Relaxed structures from a DFT study of cyclo[C(CH2CH3)CH2CH2CHCHCH] adsorbed on Mo(321)

They can include metastable forms and reference structures, such as a clean host or a free molecule. Learned potentials proposed many of the starting structures, and made any amorphous part.

A slab (C8H12Mo66), relaxed in rev-vdW-DF2 with the first 30 atoms held:
86
Lattice="9.9571 0 0 -1.9914 11.1768 0 0 0 25" pbc="T T F"
Mo 0 0 6
Mo 7.966 1.863 6
Mo 5.974 3.726 6
Mo 3.983 5.588 6
Mo 1.991 7.451 6
Mo 0 9.314 6
Mo 2.987 0.532 6.841
Mo 0.996 2.395 6.841
Mo 8.961 4.258 6.841
Mo 6.97 6.121 6.841
Mo 4.978 7.983 6.841
Mo 2.987 9.846 6.841
Mo 5.974 1.065 7.683
Mo 3.983 2.927 7.683
Mo 1.991 4.79 7.683
Mo 0 6.653 7.683
Mo 7.966 8.516 7.683
Mo 5.974 10.379 7.683
Mo 8.961 1.597 8.525
Mo 6.97 3.46 8.525
Mo 4.978 5.322 8.525
Mo 2.987 7.185 8.525
Mo 0.996 9.048 8.525
Mo -0.996 10.911 8.525
Mo 3.983 0.266 9.366
Mo 1.991 2.129 9.366
Mo 0 3.992 9.366
Mo 7.966 5.854 9.366
Mo 5.974 7.717 9.366
Mo 3.983 9.58 9.366
Mo 6.99 0.8 10.211
Mo 5.001 2.663 10.214
Mo 3.012 4.522 10.218
Mo 1.017 6.389 10.222
Mo -0.975 8.246 10.22
Mo 6.985 10.103 10.223
Mo 0.038 1.305 11.065
Mo 8.006 3.163 11.065
Mo 6.018 5.04 11.061
Mo 4.02 6.886 11.055
Mo 2.026 8.763 11.071
Mo 0.035 10.611 11.076
Mo 5.003 0.009 11.874
Mo 3.025 1.847 11.9
Mo 1.031 3.709 11.898
Mo -0.956 5.579 11.906
Mo 6.992 7.458 11.93
Mo 4.982 9.315 11.855
Mo 7.974 0.483 12.781
Mo 5.995 2.378 12.764
Mo 4.01 4.248 12.773
Mo 2.019 6.111 12.758
Mo 0.019 7.962 12.79
Mo 7.987 9.826 12.796
Mo 2.992 8.581 13.433
Mo 0.964 1.092 13.467
Mo 8.937 2.947 13.48
Mo 6.969 4.805 13.474
Mo 5.016 6.65 13.494
Mo 0.992 10.421 13.485
Mo 3.955 1.575 14.21
Mo 1.956 3.441 14.218
Mo 0.003 5.279 14.233
Mo 7.978 7.137 14.261
Mo 4.054 10.943 14.316
Mo 5.918 9.019 14.387
H 5.076 6.3 15.691
H 2.914 7.82 15.749
C 5.048 7.415 15.828
H 6.503 1.021 15.88
H 9.081 0.905 16.044
C 6.322 7.953 16.294
C 5.091 10.078 16.389
H 7.189 7.298 16.534
C 3.758 7.904 16.477
C 6.353 9.363 16.549
C 7.059 0.399 16.678
H 2.946 9.896 16.784
C 8.394 1.103 16.882
H 8.249 2.193 16.937
H 7.274 9.86 16.852
C 3.878 9.34 16.991
H 3.471 7.222 17.3
H 6.404 0.568 17.553
H 8.871 0.774 17.818
H 4.003 9.348 18.091

A slab (C8H12Mo66), relaxed in rev-vdW-DF2 with the first 30 atoms held:
86
Lattice="9.9571 0 0 -1.9914 11.1768 0 0 0 25" pbc="T T F"
Mo 0 0 6
Mo 7.966 1.863 6
Mo 5.974 3.726 6
Mo 3.983 5.588 6
Mo 1.991 7.451 6
Mo 0 9.314 6
Mo 2.987 0.532 6.841
Mo 0.996 2.395 6.841
Mo 8.961 4.258 6.841
Mo 6.97 6.121 6.841
Mo 4.978 7.983 6.841
Mo 2.987 9.846 6.841
Mo 5.974 1.065 7.683
Mo 3.983 2.927 7.683
Mo 1.991 4.79 7.683
Mo 0 6.653 7.683
Mo 7.966 8.516 7.683
Mo 5.974 10.379 7.683
Mo 8.961 1.597 8.525
Mo 6.97 3.46 8.525
Mo 4.978 5.322 8.525
Mo 2.987 7.185 8.525
Mo 0.996 9.048 8.525
Mo -0.996 10.911 8.525
Mo 3.983 0.266 9.366
Mo 1.991 2.129 9.366
Mo 0 3.992 9.366
Mo 7.966 5.854 9.366
Mo 5.974 7.717 9.366
Mo 3.983 9.58 9.366
Mo 6.995 0.797 10.219
Mo 5.001 2.663 10.223
Mo 3.009 4.519 10.219
Mo 1.011 6.377 10.222
Mo -0.976 8.252 10.211
Mo 6.992 10.114 10.214
Mo 0.044 1.315 11.062
Mo 8.003 3.161 11.057
Mo 6.009 5.037 11.072
Mo 4.017 6.886 11.077
Mo 2.03 8.757 11.066
Mo 0.039 10.616 11.063
Mo 3.028 1.852 11.906
Mo 1.018 3.73 11.928
Mo -0.993 5.59 11.854
Mo 6.993 7.461 11.874
Mo 5.016 9.299 11.9
Mo 3.023 11.158 11.899
Mo 7.994 0.522 12.773
Mo 6.001 2.384 12.76
Mo 4.002 4.235 12.791
Mo 2.015 6.102 12.79
Mo 0.011 7.936 12.774
Mo 7.986 9.83 12.763
Mo 6.975 4.858 13.433
Mo 0.996 1.079 13.475
Mo 8.996 2.927 13.499
Mo 4.974 6.697 13.486
Mo 2.951 8.545 13.474
Mo 0.972 10.396 13.479
Mo 3.986 1.549 14.235
Mo 5.947 9.025 14.213
Mo 3.948 10.887 14.22
Mo 2.006 3.409 14.259
Mo 8.026 7.22 14.309
Mo -0.053 5.289 14.376
H 9.074 2.595 15.715
C 9.06 3.71 15.847
H 6.929 4.118 15.811
H -1.455 8.479 15.906
C 0.392 4.241 16.283
H 0.247 8.235 16.301
C -0.829 6.372 16.367
H 1.258 3.581 16.519
C 7.787 4.215 16.517
C 0.431 5.653 16.523
C -0.754 7.875 16.587
H 1.356 6.164 16.8
H 6.984 6.22 16.789
C 7.917 5.665 17.001
H 7.52 3.552 17.362
C -1.12 8.354 17.997
H 8.043 5.689 18.099
H -0.99 9.443 18.07
H 7.795 8.12 18.254
H -0.465 7.877 18.742

A slab (C8H12Mo66), relaxed in rev-vdW-DF2 with the first 30 atoms held:
86
Lattice="9.9571 0 0 -1.9914 11.1768 0 0 0 25" pbc="T T F"
Mo 0 0 6
Mo 7.966 1.863 6
Mo 5.974 3.726 6
Mo 3.983 5.588 6
Mo 1.991 7.451 6
Mo 0 9.314 6
Mo 2.987 0.532 6.841
Mo 0.996 2.395 6.841
Mo 8.961 4.258 6.841
Mo 6.97 6.121 6.841
Mo 4.978 7.983 6.841
Mo 2.987 9.846 6.841
Mo 5.974 1.065 7.683
Mo 3.983 2.927 7.683
Mo 1.991 4.79 7.683
Mo 0 6.653 7.683
Mo 7.966 8.516 7.683
Mo 5.974 10.379 7.683
Mo 8.961 1.597 8.525
Mo 6.97 3.46 8.525
Mo 4.978 5.322 8.525
Mo 2.987 7.185 8.525
Mo 0.996 9.048 8.525
Mo -0.996 10.911 8.525
Mo 3.983 0.266 9.366
Mo 1.991 2.129 9.366
Mo 0 3.992 9.366
Mo 7.966 5.854 9.366
Mo 5.974 7.717 9.366
Mo 3.983 9.58 9.366
Mo 6.99 0.8 10.212
Mo 5.003 2.66 10.215
Mo 3.01 4.522 10.215
Mo 1.021 6.386 10.227
Mo -0.977 8.239 10.22
Mo 6.988 10.104 10.217
Mo 0.039 1.306 11.069
Mo 8.008 3.165 11.064
Mo 6.014 5.049 11.07
Mo 4.028 6.896 11.074
Mo 2.016 8.759 11.05
Mo 0.039 10.611 11.073
Mo 4.992 9.319 11.845
Mo 3.026 1.845 11.898
Mo 1.032 3.704 11.899
Mo -0.961 5.573 11.913
Mo 6.99 7.452 11.912
Mo 3.014 11.174 11.898
Mo 7.99 0.489 12.778
Mo 6.005 2.376 12.769
Mo 4.011 4.255 12.762
Mo 2.011 6.107 12.759
Mo 0.013 7.959 12.794
Mo 8.015 9.829 12.771
Mo 0.968 1.089 13.478
Mo 8.938 2.929 13.488
Mo 6.971 4.825 13.468
Mo 4.983 6.669 13.528
Mo 2.998 8.542 13.454
Mo 0.995 10.415 13.478
Mo 3.956 1.592 14.232
Mo 1.975 3.423 14.223
Mo -0.005 5.258 14.217
Mo 7.963 7.157 14.319
Mo 5.944 9.025 14.316
Mo 3.972 10.978 14.251
H 4.743 5.815 15.558
H 3.09 7.972 15.614
C 4.212 7.969 15.656
H -0.886 7.653 15.996
C 4.723 9.25 16.164
H -1.131 10.204 16.16
C 4.749 6.682 16.283
C 6.894 8.112 16.36
C 6.111 9.331 16.508
H 4.008 10.042 16.473
H 6.761 5.944 16.632
C 8.367 8.16 16.756
C 6.164 6.848 16.858
H 6.537 10.265 16.874
C -0.975 9.529 17.017
H 4.046 6.327 17.06
H 0.11 9.435 17.169
H 8.514 7.497 17.628
H -1.407 9.991 17.917
H 6.113 6.915 17.963

A slab (C8H12Mo66), relaxed in rev-vdW-DF2 with the first 30 atoms held:
86
Lattice="9.9571 0 0 -1.9914 11.1768 0 0 0 25" pbc="T T F"
Mo 0 0 6
Mo 7.966 1.863 6
Mo 5.974 3.726 6
Mo 3.983 5.588 6
Mo 1.991 7.451 6
Mo 0 9.314 6
Mo 2.987 0.532 6.841
Mo 0.996 2.395 6.841
Mo 8.961 4.258 6.841
Mo 6.97 6.121 6.841
Mo 4.978 7.983 6.841
Mo 2.987 9.846 6.841
Mo 5.974 1.065 7.683
Mo 3.983 2.927 7.683
Mo 1.991 4.79 7.683
Mo 0 6.653 7.683
Mo 7.966 8.516 7.683
Mo 5.974 10.379 7.683
Mo 8.961 1.597 8.525
Mo 6.97 3.46 8.525
Mo 4.978 5.322 8.525
Mo 2.987 7.185 8.525
Mo 0.996 9.048 8.525
Mo -0.996 10.911 8.525
Mo 3.983 0.266 9.366
Mo 1.991 2.129 9.366
Mo 0 3.992 9.366
Mo 7.966 5.854 9.366
Mo 5.974 7.717 9.366
Mo 3.983 9.58 9.366
Mo 6.992 0.796 10.215
Mo 5.005 2.66 10.227
Mo 3.006 4.513 10.22
Mo 1.014 6.378 10.217
Mo -0.975 8.252 10.211
Mo 6.994 10.112 10.215
Mo 0.04 1.323 11.07
Mo 8.011 3.17 11.074
Mo 6 5.034 11.052
Mo 4.021 6.886 11.073
Mo 2.031 8.757 11.07
Mo 0.042 10.616 11.063
Mo -0.983 5.594 11.845
Mo 3.022 1.847 11.912
Mo 1.016 3.727 11.914
Mo 6.997 7.449 11.896
Mo 5.018 9.296 11.898
Mo 3.023 11.154 11.9
Mo 7.994 0.528 12.763
Mo 5.994 2.381 12.761
Mo 3.998 4.233 12.789
Mo 2.042 6.106 12.77
Mo 0.024 7.941 12.777
Mo 7.997 9.827 12.769
Mo 0.996 1.099 13.467
Mo 8.968 2.941 13.524
Mo 6.984 4.817 13.453
Mo 4.977 6.689 13.479
Mo 2.96 8.538 13.482
Mo 0.973 10.38 13.487
Mo 3.976 1.534 14.218
Mo 7.953 7.254 14.25
Mo 5.947 9.042 14.233
Mo 3.966 10.873 14.223
Mo 1.991 3.435 14.316
Mo -0.038 5.3 14.317
H 8.754 2.11 15.593
H 7.097 4.251 15.634
C 8.218 4.259 15.682
H 3.132 4.034 15.947
C 8.719 5.547 16.18
C 8.768 2.979 16.312
C 0.941 4.417 16.338
C 0.153 5.633 16.502
H 2.699 5.628 16.53
H 8.002 6.34 16.483
H 0.83 2.246 16.636
C 2.42 4.571 16.67
C 0.237 3.151 16.866
H 0.596 6.563 16.866
H 8.079 2.632 17.105
H 0.195 3.218 17.97
C 2.842 4.064 18.052
H 2.676 2.984 18.16
H 3.912 4.259 18.215
H 2.274 4.581 18.841

A slab (C8H12Mo66), relaxed in rev-vdW-DF2 with the first 30 atoms held:
86
Lattice="9.9571 0 0 -1.9914 11.1768 0 0 0 25" pbc="T T F"
Mo 0 0 6
Mo 7.966 1.863 6
Mo 5.974 3.726 6
Mo 3.983 5.588 6
Mo 1.991 7.451 6
Mo 0 9.314 6
Mo 2.987 0.532 6.841
Mo 0.996 2.395 6.841
Mo 8.961 4.258 6.841
Mo 6.97 6.121 6.841
Mo 4.978 7.983 6.841
Mo 2.987 9.846 6.841
Mo 5.974 1.065 7.683
Mo 3.983 2.927 7.683
Mo 1.991 4.79 7.683
Mo 0 6.653 7.683
Mo 7.966 8.516 7.683
Mo 5.974 10.379 7.683
Mo 8.961 1.597 8.525
Mo 6.97 3.46 8.525
Mo 4.978 5.322 8.525
Mo 2.987 7.185 8.525
Mo 0.996 9.048 8.525
Mo -0.996 10.911 8.525
Mo 3.983 0.266 9.366
Mo 1.991 2.129 9.366
Mo 0 3.992 9.366
Mo 7.966 5.854 9.366
Mo 5.974 7.717 9.366
Mo 3.983 9.58 9.366
Mo 6.989 0.79 10.22
Mo 5.001 2.663 10.213
Mo 3.009 4.523 10.214
Mo 1.018 6.384 10.215
Mo -0.972 8.247 10.225
Mo 6.992 10.1 10.22
Mo 0.039 1.297 11.07
Mo 8.004 3.172 11.067
Mo 6.014 5.028 11.066
Mo 4.021 6.908 11.072
Mo 2.037 8.751 11.07
Mo 0.03 10.62 11.061
Mo 4.991 0.006 11.849
Mo 3.014 1.864 11.893
Mo 1.034 3.711 11.899
Mo -0.961 5.567 11.898
Mo 7 7.435 11.915
Mo 5.001 9.311 11.922
Mo 8.015 0.52 12.755
Mo 5.999 2.352 12.778
Mo 4.013 4.235 12.77
Mo 2.02 6.116 12.768
Mo 0.017 7.968 12.763
Mo 7.975 9.821 12.784
Mo 1.001 10.412 13.441
Mo 0.989 1.101 13.475
Mo 8.937 2.948 13.476
Mo 6.949 4.791 13.486
Mo 4.961 6.681 13.467
Mo 2.985 8.539 13.51
Mo 1.964 3.448 14.234
Mo -0.021 5.286 14.225
Mo 7.955 7.115 14.217
Mo 3.958 1.642 14.254
Mo 5.961 9.031 14.327
Mo 3.905 10.866 14.313
H 1.317 9.653 15.751
C 2.421 9.771 15.819
H 7.236 9.909 15.814
H 5.095 8.008 16.197
C 2.803 11.14 16.209
H 8.755 0.354 16.269
H 2.811 7.666 16.265
C 5.083 10.205 16.323
C 6.182 0.157 16.501
H 4.031 0.71 16.512
C 6.564 10.48 16.536
C 3.06 8.664 16.667
H 6.571 1.139 16.782
C 4.585 8.831 16.779
H 2.617 8.706 17.681
H 4.915 8.645 17.818
C 7.109 10.154 17.93
H -1.799 10.477 18.006
H 7.077 9.077 18.147
H 6.53 10.68 18.704
